Relaxed crystal structures

Fe2O(PO4) (P-1), relaxed in r2SCAN+U:
{"group": "P-1", "cell": {"a": 5.349, "b": 5.435, "c": 7.262, "alpha": 68.06, "beta": 68.62, "gamma": 89.96}, "sites": [["Fe", "1a", 0, 0, 0], ["Fe", "1b", 0, 0, 0.5], ["Fe", "1c", 0, 0.5, 0], ["Fe", "1f", 0.5, 0, 0.5], ["P", "2i", 0.3744, 0.6261, 0.2527], ["O", "2i", 0.1133, 0.8926, 0.7518], ["O", "2i", 0.2176, 0.711, 0.1053], ["O", "2i", 0.2918, 0.7738, 0.4047], ["O", "2i", 0.3085, 0.3185, 0.3716], ["O", "2i", 0.3167, 0.3032, 0.871]]}

Fe2O(PO4) (I41md), relaxed in PBE0:
{"group": "I4_1md", "cell": {"a": 5.346, "c": 12.529}, "sites": [["Fe", "8b", 0, 0.2369, 0], ["P", "4a", 0, 0, 0.3794], ["O", "4a", 0, 0, 0.8746], ["O", "8b", 0, 0.237, 0.3108], ["O", "8b", 0, 0.2605, 0.6958]]}

Fe2O(PO4) (C2/c), relaxed in PBE0:
{"group": "C2/c", "cell": {"a": 7.573, "b": 7.572, "c": 7.264, "beta": 120.85}, "sites": [["Fe", "4a", 0, 0, 0], ["Fe", "4c", 0.25, 0.25, 0], ["P", "4e", 0, 0.3751, 0.25], ["O", "4e", 0, 0.8893, 0.25], ["O", "8f", 0.0382, 0.2566, 0.1033], ["O", "8f", 0.1878, 0.4947, 0.3736]]}
